Relaxed structures from a DFT study of a free-standing 0.6 nm diameter [010] nanowire of NiSi (Pnma); 8 atoms per repeat

They can include metastable forms, forms that only their symmetry keeps from distorting, and reference structures, such as a clean host or a free molecule. Many lattices were held, and may come from another functional.

A wire (4 Ni and 4 Si atoms), relaxed in PBEsol:
8
Lattice="3.3378 0 0 0 16.7 0 0 -8.35 14.4626" pbc="T F F"
Ni 2.503 2.661 5.33
Ni 2.503 5.178 6.097
Si 0.834 3.714 6.306
Si 2.503 1.876 7.396
Ni 0.834 5.54 7.736
Si 2.503 6.991 7.707
Ni 0.834 2.971 8.525
Si 2.503 4.47 8.754

A wire (4 Ni and 4 Si atoms), relaxed in r2SCAN:
8
Lattice="3.3378 0 0 0 16.7 0 0 -8.35 14.4626" pbc="T F F"
Ni 2.503 2.67 5.326
Ni 2.503 5.173 6.095
Si 0.834 3.707 6.314
Si 2.503 1.887 7.392
Ni 0.834 5.543 7.74
Si 2.503 6.981 7.71
Ni 0.834 2.972 8.531
Si 2.503 4.468 8.743
